Relaxed surfaces of Ti3RhN (Cmcm)

Miller indices refer to the conventional cell with roughly a = 3.0 Å, b = 11.0 Å, c = 8.2 Å. A slab's termination, or an adsorbate's site, needn't be the most stable one. Unless it was free, the lattice is the bulk crystal's, which may come from another functional.

A (130) slab (8 N, 8 Rh and 24 Ti atoms), relaxed in r2SCAN:
40
Lattice="7.0698 0 0 0 8.191 0 0 0 22.7061" pbc="T T F"
Rh 2.139 6.143 7.548
Ti 4.831 6.143 7.613
N 5.237 0.001 7.811
N 5.237 4.094 7.811
Ti 0.171 4.458 7.783
Ti 0.171 7.828 7.783
Ti 3.227 0.41 8.186
Ti 5.582 2.048 8.238
Ti 3.227 3.686 8.186
Rh 1.172 2.048 8.46
Rh 0.223 6.143 9.653
Ti 2.914 6.143 9.847
Ti 5.313 4.521 9.952
Ti 5.313 7.765 9.952
N 3.302 0.007 10.187
N 3.302 4.088 10.187
Ti 1.296 0.432 10.5
Ti 3.734 2.048 10.504
Ti 1.296 3.664 10.5
Rh 6.331 2.048 10.729
Rh 5.451 6.143 11.977
Ti 3.416 4.527 12.206
Ti 0.979 6.143 12.202
Ti 3.416 7.759 12.206
N 1.41 4.103 12.519
N 1.41 8.184 12.519
Ti 6.469 0.426 12.754
Ti 6.469 3.67 12.754
Ti 1.799 2.048 12.86
Rh 4.489 2.048 13.053
Rh 3.54 6.143 14.246
Ti 1.485 4.505 14.52
Ti 6.2 6.143 14.468
Ti 1.485 7.781 14.52
Ti 4.541 0.363 14.923
Ti 4.541 3.733 14.923
N 6.545 4.097 14.895
N 6.545 8.19 14.895
Ti 6.951 2.048 15.093
Rh 2.573 2.048 15.158

A (130) slab with CO added as an adsorbate (1 C, 8 N, 1 O, 8 Rh and 24 Ti atoms), relaxed in r2SCAN with the first 20 atoms held:
42
Lattice="7.0698 0 0 0 8.191 0 0 0 22.7061" pbc="T T F"
Rh 2.139 6.143 6.298
Ti 4.831 6.143 6.363
Ti 0.171 4.458 6.533
Ti 0.171 7.828 6.533
N 5.237 0.001 6.561
N 5.237 4.094 6.561
Ti 3.227 0.41 6.936
Ti 3.227 3.686 6.936
Ti 5.582 2.048 6.988
Rh 1.172 2.048 7.21
Rh 0.223 6.143 8.403
Ti 2.914 6.143 8.597
Ti 5.313 4.521 8.702
Ti 5.313 7.765 8.702
N 3.302 0.007 8.937
N 3.302 4.088 8.937
Ti 1.296 0.432 9.25
Ti 3.734 2.048 9.254
Ti 1.296 3.664 9.25
Rh 6.331 2.048 9.479
Rh 5.46 6.14 10.726
Ti 3.424 4.519 10.969
Ti 1.009 6.142 10.959
Ti 3.427 7.767 10.961
N 1.415 0.003 11.269
N 1.404 4.087 11.271
Ti 6.451 0.433 11.49
Ti 6.441 3.666 11.489
Ti 1.79 2.056 11.598
Rh 4.461 2.01 11.762
Rh 3.526 6.143 12.991
Ti 6.257 6.146 13.173
Ti 1.486 4.418 13.258
Ti 1.522 7.929 13.275
N 6.573 4.135 13.6
N 6.602 8.126 13.618
Ti 4.622 0.216 13.771
Ti 4.619 3.856 13.828
Rh 2.598 1.96 13.898
Ti 6.745 2.02 13.853
C 4.583 1.939 14.84
O 4.24 2.984 15.555

A (130) slab with CO added as an adsorbate (1 C, 8 N, 1 O, 8 Rh and 24 Ti atoms), relaxed in r2SCAN with the first 20 atoms held:
42
Lattice="7.0698 0 0 0 8.191 0 0 0 22.7061" pbc="T T F"
Rh 2.139 6.143 6.298
Ti 4.831 6.143 6.363
Ti 0.171 4.458 6.533
Ti 0.171 7.828 6.533
N 5.237 0.001 6.561
N 5.237 4.094 6.561
Ti 3.227 0.41 6.936
Ti 3.227 3.686 6.936
Ti 5.582 2.048 6.988
Rh 1.172 2.048 7.21
Rh 0.223 6.143 8.403
Ti 2.914 6.143 8.597
Ti 5.313 4.521 8.702
Ti 5.313 7.765 8.702
N 3.302 0.007 8.937
N 3.302 4.088 8.937
Ti 1.296 0.432 9.25
Ti 3.734 2.048 9.254
Ti 1.296 3.664 9.25
Rh 6.331 2.048 9.479
Rh 5.466 6.143 10.703
Ti 1.004 6.143 10.94
Ti 3.421 4.525 10.972
Ti 3.421 7.761 10.972
N 1.405 0 11.271
N 1.405 4.096 11.271
Ti 6.447 0.434 11.499
Ti 6.447 3.661 11.499
Ti 1.778 2.048 11.579
Rh 4.451 2.048 11.876
Rh 3.576 6.143 12.998
Ti 1.508 4.451 13.25
Ti 6.186 6.143 13.171
Ti 1.508 7.835 13.25
N 6.575 4.16 13.584
N 6.575 8.126 13.584
Ti 4.606 0.34 13.791
Ti 4.606 3.755 13.792
Ti 6.887 2.048 13.869
Rh 2.44 2.048 13.993
C 3.932 2.047 15.144
O 5.251 2.048 15.135

A (130) slab with CO added as an adsorbate (1 C, 8 N, 1 O, 8 Rh and 24 Ti atoms), relaxed in r2SCAN with the first 20 atoms held:
42
Lattice="7.0698 0 0 0 8.191 0 0 0 22.7061" pbc="T T F"
Rh 2.139 6.143 6.298
Ti 4.831 6.143 6.363
Ti 0.171 4.458 6.533
Ti 0.171 7.828 6.533
N 5.237 0.001 6.561
N 5.237 4.094 6.561
Ti 3.227 0.41 6.936
Ti 3.227 3.686 6.936
Ti 5.582 2.048 6.988
Rh 1.172 2.048 7.21
Rh 0.223 6.143 8.403
Ti 2.914 6.143 8.597
Ti 5.313 4.521 8.702
Ti 5.313 7.765 8.702
N 3.302 0.007 8.937
N 3.302 4.088 8.937
Ti 1.296 0.432 9.25
Ti 3.734 2.048 9.254
Ti 1.296 3.664 9.25
Rh 6.331 2.048 9.479
Rh 5.463 6.143 10.698
Ti 0.998 6.143 10.92
Ti 3.421 4.522 10.98
Ti 3.421 7.764 10.98
N 1.389 0.002 11.279
N 1.389 4.094 11.279
Ti 6.42 0.437 11.505
Ti 6.42 3.658 11.505
Ti 1.797 2.048 11.592
Rh 4.475 2.048 11.845
Rh 3.544 6.143 13.005
Ti 1.48 4.491 13.245
Ti 6.107 6.143 13.158
Ti 1.48 7.795 13.245
N 6.541 4.158 13.529
N 6.541 8.128 13.529
Ti 4.626 0.45 13.912
Rh 2.349 2.048 13.909
Ti 4.626 3.645 13.912
Ti 6.879 2.048 13.99
C 5.301 2.048 15.109
O 4.015 2.048 15.383

A (130) slab (8 N, 8 Rh and 24 Ti atoms), relaxed in HSE06+D4 with the first 20 atoms held:
40
Lattice="7.0698 0 0 0 8.191 0 0 0 22.7061" pbc="T T F"
Rh 2.139 6.143 6.298
Ti 4.831 6.143 6.363
Ti 0.171 4.458 6.533
Ti 0.171 7.828 6.533
N 5.237 0.001 6.561
N 5.237 4.094 6.561
Ti 3.227 0.41 6.936
Ti 3.227 3.686 6.936
Ti 5.582 2.048 6.988
Rh 1.172 2.048 7.21
Rh 0.223 6.143 8.403
Ti 2.914 6.143 8.597
Ti 5.313 4.521 8.702
Ti 5.313 7.765 8.702
N 3.302 0.007 8.937
N 3.302 4.088 8.937
Ti 1.296 0.432 9.25
Ti 3.734 2.048 9.254
Ti 1.296 3.664 9.25
Rh 6.331 2.048 9.479
Rh 5.446 6.143 10.693
Ti 3.407 4.536 10.927
Ti 0.974 6.143 10.905
Ti 3.407 7.751 10.927
N 1.408 4.106 11.236
N 1.408 8.181 11.236
Ti 6.478 0.429 11.45
Ti 6.478 3.666 11.45
Ti 1.793 2.048 11.563
Rh 4.501 2.048 11.744
Rh 3.527 6.143 12.934
Ti 6.206 6.143 13.144
Ti 1.472 4.518 13.211
Ti 1.472 7.768 13.211
N 6.538 0.006 13.565
Ti 4.55 0.364 13.592
Ti 4.55 3.732 13.592
N 6.538 4.09 13.565
Rh 2.579 2.048 13.817
Ti 6.931 2.048 13.766

A (130) slab with CO added as an adsorbate (1 C, 8 N, 1 O, 8 Rh and 24 Ti atoms), relaxed in HSE06+D4 with the first 20 atoms held:
42
Lattice="7.0698 0 0 0 8.191 0 0 0 22.7061" pbc="T T F"
Rh 2.139 6.143 6.298
Ti 4.831 6.143 6.363
Ti 0.171 4.458 6.533
Ti 0.171 7.828 6.533
N 5.237 0.001 6.561
N 5.237 4.094 6.561
Ti 3.227 0.41 6.936
Ti 3.227 3.686 6.936
Ti 5.582 2.048 6.988
Rh 1.172 2.048 7.21
Rh 0.223 6.143 8.403
Ti 2.914 6.143 8.597
Ti 5.313 4.521 8.702
Ti 5.313 7.765 8.702
N 3.302 0.007 8.937
N 3.302 4.088 8.937
Ti 1.296 0.432 9.25
Ti 3.734 2.048 9.254
Ti 1.296 3.664 9.25
Rh 6.331 2.048 9.479
Rh 5.45 6.142 10.705
Ti 3.414 4.523 10.947
Ti 1.007 6.14 10.917
Ti 3.413 7.764 10.932
N 1.406 0 11.232
N 1.398 4.085 11.237
Ti 6.454 0.437 11.426
Ti 6.442 3.668 11.425
Ti 1.772 2.053 11.543
Rh 4.469 2.008 11.707
Rh 3.476 6.151 12.935
Ti 6.287 6.151 13.099
Ti 1.475 4.377 13.202
Ti 1.516 7.978 13.221
N 6.573 4.15 13.523
N 6.601 8.116 13.545
Ti 4.624 0.179 13.66
Ti 4.625 3.89 13.737
Rh 2.613 1.962 13.798
Ti 6.692 2.016 13.755
C 4.581 1.969 14.646
O 4.182 2.977 15.398

A (130) slab with H added as an adsorbate (1 H, 8 N, 8 Rh and 24 Ti atoms), relaxed in r2SCAN with the first 20 atoms held:
41
Lattice="7.0698 0 0 0 8.191 0 0 0 22.7061" pbc="T T F"
Rh 2.139 6.143 6.298
Ti 4.831 6.143 6.363
Ti 0.171 4.458 6.533
Ti 0.171 7.828 6.533
N 5.237 0.001 6.561
N 5.237 4.094 6.561
Ti 3.227 0.41 6.936
Ti 3.227 3.686 6.936
Ti 5.582 2.048 6.988
Rh 1.172 2.048 7.21
Rh 0.223 6.143 8.403
Ti 2.914 6.143 8.597
Ti 5.313 4.521 8.702
Ti 5.313 7.765 8.702
N 3.302 0.007 8.937
N 3.302 4.088 8.937
Ti 1.296 0.432 9.25
Ti 3.734 2.048 9.254
Ti 1.296 3.664 9.25
Rh 6.331 2.048 9.479
Rh 5.472 6.143 10.721
Ti 3.415 4.531 10.953
Ti 0.977 6.143 10.951
Ti 3.415 7.755 10.953
N 1.415 4.105 11.277
N 1.415 8.181 11.277
Ti 6.468 0.419 11.515
Ti 6.468 3.677 11.515
Ti 1.802 2.048 11.612
Rh 4.484 2.048 11.802
Rh 3.619 6.143 12.949
Ti 1.48 4.546 13.281
Ti 6.243 6.143 13.28
Ti 1.48 7.741 13.281
N 6.516 0.039 13.634
N 6.517 4.056 13.634
Ti 4.527 0.367 13.668
Ti 4.527 3.729 13.668
Rh 2.513 2.048 13.917
Ti 6.976 2.048 13.862
H 0.871 6.144 14.176

A (130) slab with H added as an adsorbate (1 H, 8 N, 8 Rh and 24 Ti atoms), relaxed in r2SCAN with the first 20 atoms held:
41
Lattice="7.0698 0 0 0 8.191 0 0 0 22.7061" pbc="T T F"
Rh 2.139 6.143 6.298
Ti 4.831 6.143 6.363
Ti 0.171 4.458 6.533
Ti 0.171 7.828 6.533
N 5.237 0.001 6.561
N 5.237 4.094 6.561
Ti 3.227 0.41 6.936
Ti 3.227 3.686 6.936
Ti 5.582 2.048 6.988
Rh 1.172 2.048 7.21
Rh 0.223 6.143 8.403
Ti 2.914 6.143 8.597
Ti 5.313 4.521 8.702
Ti 5.313 7.765 8.702
N 3.302 0.007 8.937
N 3.302 4.088 8.937
Ti 1.296 0.432 9.25
Ti 3.734 2.048 9.254
Ti 1.296 3.664 9.25
Rh 6.331 2.048 9.479
Rh 5.453 6.143 10.72
Ti 0.976 6.143 10.938
Ti 3.416 4.529 10.956
Ti 3.416 7.757 10.956
N 1.412 4.104 11.267
N 1.412 8.182 11.267
Ti 6.47 0.432 11.509
Ti 6.47 3.664 11.509
Ti 1.791 2.048 11.611
Rh 4.467 2.048 11.811
Rh 3.548 6.143 12.996
Ti 6.204 6.143 13.206
Ti 1.482 4.525 13.255
Ti 1.482 7.762 13.255
N 6.558 4.106 13.644
N 6.558 8.18 13.644
Ti 4.554 0.36 13.683
Ti 4.554 3.736 13.683
Ti 6.974 2.048 13.839
Rh 2.624 2.048 13.956
H 1.459 2.048 15.168

A (130) slab with H added as an adsorbate (1 H, 8 N, 8 Rh and 24 Ti atoms), relaxed in r2SCAN with the first 20 atoms held:
41
Lattice="7.0698 0 0 0 8.191 0 0 0 22.7061" pbc="T T F"
Rh 2.139 6.143 6.298
Ti 4.831 6.143 6.363
Ti 0.171 4.458 6.533
Ti 0.171 7.828 6.533
N 5.237 0.001 6.561
N 5.237 4.094 6.561
Ti 3.227 0.41 6.936
Ti 3.227 3.686 6.936
Ti 5.582 2.048 6.988
Rh 1.172 2.048 7.21
Rh 0.223 6.143 8.403
Ti 2.914 6.143 8.597
Ti 5.313 4.521 8.702
Ti 5.313 7.765 8.702
N 3.302 0.007 8.937
N 3.302 4.088 8.937
Ti 1.296 0.432 9.25
Ti 3.734 2.048 9.254
Ti 1.296 3.664 9.25
Rh 6.331 2.048 9.479
Rh 5.454 6.143 10.719
Ti 0.986 6.143 10.945
Ti 3.423 4.527 10.965
Ti 3.423 7.76 10.965
N 1.41 4.103 11.273
N 1.41 8.183 11.273
Ti 6.47 0.424 11.509
Ti 6.47 3.671 11.509
Ti 1.795 2.048 11.59
Rh 4.495 2.047 11.797
Rh 3.544 6.144 13.004
Ti 6.16 6.142 13.201
Ti 1.498 4.501 13.267
Ti 1.498 7.786 13.267
N 6.559 4.112 13.622
N 6.559 8.174 13.622
Ti 4.572 0.424 13.706
Ti 4.571 3.669 13.706
Rh 2.527 2.046 13.885
Ti 6.951 2.048 13.874
H 5.209 2.047 14.772

A (130) slab with H added as an adsorbate (1 H, 8 N, 8 Rh and 24 Ti atoms), relaxed in HSE06+D4 with the first 20 atoms held:
41
Lattice="7.0698 0 0 0 8.191 0 0 0 22.7061" pbc="T T F"
Rh 2.139 6.143 6.298
Ti 4.831 6.143 6.363
Ti 0.171 4.458 6.533
Ti 0.171 7.828 6.533
N 5.237 0.001 6.561
N 5.237 4.094 6.561
Ti 3.227 0.41 6.936
Ti 3.227 3.686 6.936
Ti 5.582 2.048 6.988
Rh 1.172 2.048 7.21
Rh 0.223 6.143 8.403
Ti 2.914 6.143 8.597
Ti 5.313 4.521 8.702
Ti 5.313 7.765 8.702
N 3.302 0.007 8.937
N 3.302 4.088 8.937
Ti 1.296 0.432 9.25
Ti 3.734 2.048 9.254
Ti 1.296 3.664 9.25
Rh 6.331 2.048 9.479
Rh 5.464 6.143 10.682
Ti 3.407 4.542 10.926
Ti 0.966 6.143 10.908
Ti 3.407 7.745 10.926
N 1.412 4.108 11.241
N 1.412 8.178 11.241
Ti 6.473 0.422 11.461
Ti 6.473 3.673 11.461
Ti 1.796 2.048 11.567
Rh 4.495 2.048 11.749
Rh 3.608 6.143 12.885
Ti 1.464 4.557 13.214
Ti 6.242 6.143 13.192
Ti 1.464 7.73 13.214
N 6.507 0.046 13.556
Ti 4.535 0.379 13.6
Ti 4.535 3.716 13.6
N 6.507 4.049 13.556
Rh 2.498 2.048 13.827
Ti 6.959 2.048 13.788
H 0.851 6.143 14.101

A (130) slab with H added as an adsorbate (1 H, 8 N, 8 Rh and 24 Ti atoms), relaxed in HSE06+D4 with the first 20 atoms held:
41
Lattice="7.0698 0 0 0 8.191 0 0 0 22.7061" pbc="T T F"
Rh 2.139 6.143 6.298
Ti 4.831 6.143 6.363
Ti 0.171 4.458 6.533
Ti 0.171 7.828 6.533
N 5.237 0.001 6.561
N 5.237 4.094 6.561
Ti 3.227 0.41 6.936
Ti 3.227 3.686 6.936
Ti 5.582 2.048 6.988
Rh 1.172 2.048 7.21
Rh 0.223 6.143 8.403
Ti 2.914 6.143 8.597
Ti 5.313 4.521 8.702
Ti 5.313 7.765 8.702
N 3.302 0.007 8.937
N 3.302 4.088 8.937
Ti 1.296 0.432 9.25
Ti 3.734 2.048 9.254
Ti 1.296 3.664 9.25
Rh 6.331 2.048 9.479
Rh 5.449 6.143 10.684
Ti 3.405 4.543 10.928
Ti 0.972 6.143 10.885
Ti 3.405 7.743 10.928
N 1.41 4.109 11.234
N 1.41 8.177 11.234
Ti 6.479 0.435 11.456
Ti 6.479 3.66 11.456
Ti 1.787 2.048 11.58
Rh 4.479 2.048 11.749
Rh 3.54 6.143 12.928
Ti 6.21 6.143 13.136
Ti 1.465 4.552 13.194
Ti 1.465 7.734 13.194
Ti 4.563 0.367 13.599
Ti 4.563 3.729 13.599
N 6.553 4.106 13.564
N 6.553 8.18 13.564
Ti 6.968 2.048 13.761
Rh 2.632 2.048 13.879
H 1.442 2.048 15.067

A (130) slab (8 N, 8 Rh and 24 Ti atoms), relaxed in RPBE:
40
Lattice="7.1507 0 0 0 8.2832 0 0 0 22.8006" pbc="T T F"
Rh 2.149 6.212 7.517
Ti 4.909 6.212 7.644
N 5.296 0.011 7.799
N 5.296 4.13 7.799
Ti 0.165 4.486 7.816
Ti 0.165 7.938 7.816
Ti 3.28 0.388 8.203
Ti 3.28 3.754 8.203
Ti 5.642 2.071 8.255
Rh 1.208 2.071 8.469
Rh 0.232 6.212 9.681
Ti 2.952 6.212 9.865
Ti 5.373 4.564 9.986
Ti 5.373 7.861 9.986
N 3.344 0.005 10.223
N 3.344 4.137 10.223
Ti 1.324 0.43 10.548
Ti 3.778 2.071 10.529
Ti 1.324 3.712 10.548
Rh 6.418 2.071 10.768
Rh 5.521 6.212 12.032
Ti 3.464 4.571 12.253
Ti 1.011 6.212 12.272
Ti 3.464 7.854 12.253
N 1.444 4.146 12.578
N 1.444 8.278 12.578
Ti 6.566 0.422 12.814
Ti 6.566 3.72 12.814
Ti 1.837 2.071 12.936
Rh 4.557 2.071 13.12
Rh 3.581 6.212 14.331
Ti 6.298 6.212 14.546
Ti 1.509 4.529 14.598
Ti 1.509 7.896 14.598
Ti 4.624 0.345 14.984
Ti 4.624 3.797 14.984
N 6.643 4.153 15.001
N 6.643 8.272 15.001
Ti 7.03 2.071 15.157
Rh 2.64 2.071 15.284

A (130) slab with CO added as an adsorbate (1 C, 8 N, 1 O, 8 Rh and 24 Ti atoms), relaxed in RPBE with the first 20 atoms held:
42
Lattice="7.1507 0 0 0 8.2832 0 0 0 22.8006" pbc="T T F"
Rh 2.149 6.212 6.267
Ti 4.909 6.212 6.394
N 5.296 0.011 6.549
N 5.296 4.13 6.549
Ti 0.165 4.486 6.566
Ti 0.165 7.938 6.566
Ti 3.28 0.388 6.953
Ti 5.642 2.071 7.005
Ti 3.28 3.754 6.953
Rh 1.208 2.071 7.219
Rh 0.232 6.212 8.431
Ti 2.952 6.212 8.615
Ti 5.373 4.564 8.736
Ti 5.373 7.861 8.736
N 3.344 0.005 8.973
N 3.344 4.137 8.973
Ti 1.324 0.43 9.298
Ti 3.778 2.071 9.279
Ti 1.324 3.712 9.298
Rh 6.418 2.071 9.518
Rh 5.523 6.218 10.801
Ti 3.466 4.565 10.997
Ti 1.043 6.216 11.02
Ti 3.46 7.855 10.999
N 1.434 0.01 11.335
N 1.441 4.129 11.326
Ti 6.556 0.437 11.553
Ti 1.843 2.067 11.645
Ti 6.551 3.72 11.557
Rh 4.553 2.106 11.894
Rh 3.496 6.181 13.076
Ti 6.399 6.207 13.25
Ti 1.546 4.378 13.351
Ti 1.519 8.016 13.369
Ti 4.669 0.167 13.748
N 6.72 4.234 13.668
N 6.676 8.237 13.696
Ti 4.687 3.995 13.806
Rh 2.652 2.083 14.033
Ti 6.755 2.08 14.055
C 4.568 1.887 14.828
O 5.309 2.81 15.448

A (130) slab with CO added as an adsorbate (1 C, 8 N, 1 O, 8 Rh and 24 Ti atoms), relaxed in RPBE with the first 20 atoms held:
42
Lattice="7.1507 0 0 0 8.2832 0 0 0 22.8006" pbc="T T F"
Rh 2.149 6.212 6.267
Ti 4.909 6.212 6.394
N 5.296 0.011 6.549
N 5.296 4.13 6.549
Ti 0.165 4.486 6.566
Ti 0.165 7.938 6.566
Ti 3.28 0.388 6.953
Ti 5.642 2.071 7.005
Ti 3.28 3.754 6.953
Rh 1.208 2.071 7.219
Rh 0.232 6.212 8.431
Ti 2.952 6.212 8.615
Ti 5.373 4.564 8.736
Ti 5.373 7.861 8.736
N 3.344 0.005 8.973
N 3.344 4.137 8.973
Ti 1.324 0.43 9.298
Ti 3.778 2.071 9.279
Ti 1.324 3.712 9.298
Rh 6.418 2.071 9.518
Rh 5.586 6.194 10.836
Ti 3.47 4.545 10.988
Ti 3.484 7.875 10.977
N 1.452 0.015 11.332
Ti 1.113 6.195 11.264
N 1.439 4.118 11.352
Ti 6.548 0.403 11.52
Ti 6.54 3.731 11.531
Ti 1.827 2.073 11.601
Rh 4.554 2.043 11.84
Rh 3.589 6.216 13.047
Ti 1.462 8.279 13.394
Ti 1.413 4.185 13.495
Ti 6.515 6.198 13.457
C 1.625 6.257 13.57
N 6.616 0.012 13.746
Ti 4.621 0.191 13.675
Ti 4.57 3.892 13.677
N 6.52 4.031 13.696
Ti 6.791 2.046 13.901
Rh 2.802 2.076 13.995
O 1.005 5.758 14.725

A (130) slab (10 N, 10 Rh and 30 Ti atoms), relaxed in r2SCAN:
50
Lattice="7.0698 0 0 0 8.191 0 0 0 25.0151" pbc="T T F"
Rh 2.153 6.143 7.553
Ti 4.839 6.143 7.617
N 5.245 0.001 7.819
N 5.245 4.095 7.819
Ti 0.178 4.456 7.774
Ti 0.178 7.831 7.774
Ti 3.232 0.413 8.185
Ti 5.584 2.048 8.234
Ti 3.232 3.683 8.185
Rh 1.172 2.048 8.461
Rh 0.232 6.143 9.644
Ti 2.915 6.143 9.855
Ti 5.32 4.522 9.959
Ti 5.32 7.764 9.959
N 3.31 0.006 10.185
N 3.31 4.09 10.185
Ti 1.3 0.445 10.5
Ti 3.734 2.048 10.51
Ti 1.3 3.651 10.5
Rh 6.328 2.048 10.726
Rh 5.453 6.143 11.97
Ti 3.419 4.534 12.217
Ti 0.993 6.143 12.161
Ti 3.419 7.753 12.217
N 1.413 0 12.508
N 1.413 4.095 12.508
Ti 6.477 0.438 12.798
Ti 6.477 3.657 12.798
Ti 1.833 2.048 12.854
Rh 4.444 2.048 13.045
Rh 3.569 6.143 14.289
Ti 1.527 4.54 14.515
Ti 6.162 6.143 14.505
Ti 1.527 7.746 14.515
N 6.587 4.101 14.83
N 6.587 8.185 14.83
Ti 4.576 0.427 15.056
Ti 4.576 3.669 15.056
Ti 6.981 2.048 15.16
Rh 2.595 2.048 15.371
Rh 1.655 6.143 16.554
Ti 6.664 4.508 16.83
Ti 4.313 6.143 16.781
Ti 6.664 7.778 16.83
N 4.652 -0.001 17.196
Ti 2.649 0.36 17.241
Ti 2.649 3.735 17.241
N 4.652 4.096 17.196
Ti 5.057 2.048 17.398
Rh 0.674 2.048 17.462

A (001) slab (4 N, 4 Rh and 12 Ti atoms), relaxed in r2SCAN with the first 7 atoms held:
20
Lattice="2.981 0 0 1.4905 5.4761 0 0 0 29.4801" pbc="T T F"
N 0 0 11.891
Ti 2.981 4.101 12.337
Ti 2.981 0.534 13.939
Rh 1.491 2.678 13.939
Ti 2.981 4.101 15.541
N 0 0 15.987
Ti 1.491 1.375 16.433
Ti 2.981 3.981 7.636
N 1.491 5.338 7.697
Ti 1.491 1.194 8.132
Rh 2.981 2.706 9.705
Ti 1.491 4.944 9.88
Ti 1.491 1.367 11.447
Ti 1.491 4.947 18.026
Rh 2.981 2.773 18.057
Ti 1.491 1.372 19.719
N 1.491 5.433 20.042
Ti 2.981 4.034 20.487
Ti 2.981 0.41 21.99
Rh 1.491 2.525 21.993

A (011) slab (8 N, 8 Rh and 24 Ti atoms), relaxed in r2SCAN:
40
Lattice="2.981 0 0 0 13.6763 0 0 0 27.1796" pbc="T T F"
Ti 0 12.888 7.517
Ti 1.491 10.426 7.715
Ti 0 3.008 8.301
Rh 1.491 0.923 8.645
N 1.491 4.404 8.617
Rh 1.491 7.933 8.799
N 0 11.285 8.78
Ti 0 5.732 9.109
Ti 1.491 12.114 9.951
Ti 0 9.631 10.054
Ti 1.491 3.603 10.633
Ti 0 1.112 10.797
Ti 1.491 7.412 11.363
Rh 0 5.341 11.869
N 0 8.749 11.945
N 1.491 1.972 11.956
Rh 0 12.229 12.083
Ti 1.491 10.106 12.461
Ti 0 2.788 13.152
Ti 1.491 0.342 13.306
Ti 0 7.909 13.873
Ti 1.491 5.462 14.027
Ti 0 11.821 14.718
Rh 1.491 9.698 15.096
N 0 6.279 15.224
N 1.491 13.177 15.235
Rh 1.491 2.909 15.31
Ti 0 0.838 15.817
Ti 1.491 7.138 16.383
Ti 0 4.648 16.546
Ti 1.491 12.295 17.125
Ti 0 9.812 17.229
Ti 1.491 2.518 18.07
Rh 0 0.317 18.38
N 1.491 10.642 18.4
Rh 0 7.327 18.534
N 0 3.846 18.563
Ti 1.491 5.242 18.879
Ti 0 11.5 19.464
Ti 1.491 9.038 19.663

A (010) slab (6 N, 6 Rh and 18 Ti atoms), relaxed in r2SCAN with the first 10 atoms held:
30
Lattice="2.981 0 0 0 8.191 0 0 0 29.8247" pbc="T T F"
Ti 1.491 4.541 12.826
Ti 1.491 7.745 12.826
Ti 0 2.048 13.667
N 0 0 14.201
N 0 4.095 14.201
Ti 0 6.143 14.735
Ti 1.491 0.446 15.576
Ti 1.491 3.65 15.576
Rh 1.491 6.143 16.879
Rh 0 2.048 16.999
Ti 0 4.597 7.448
Ti 0 7.69 7.448
Ti 1.491 2.048 8.201
N 1.491 4.131 8.72
N 1.491 8.155 8.72
Ti 1.491 6.143 9.318
Ti 0 0.456 10.084
Ti 0 3.64 10.084
Rh 0 6.143 11.437
Rh 1.491 2.048 11.524
Ti 0 4.509 18.262
Ti 0 7.777 18.262
Ti 1.491 2.048 19.209
N 1.491 4.11 19.657
N 1.491 8.177 19.657
Ti 1.491 6.143 20.137
Ti 0 0.316 21.069
Ti 0 3.779 21.069
Rh 1.491 2.048 22.24
Rh 0 6.143 22.155
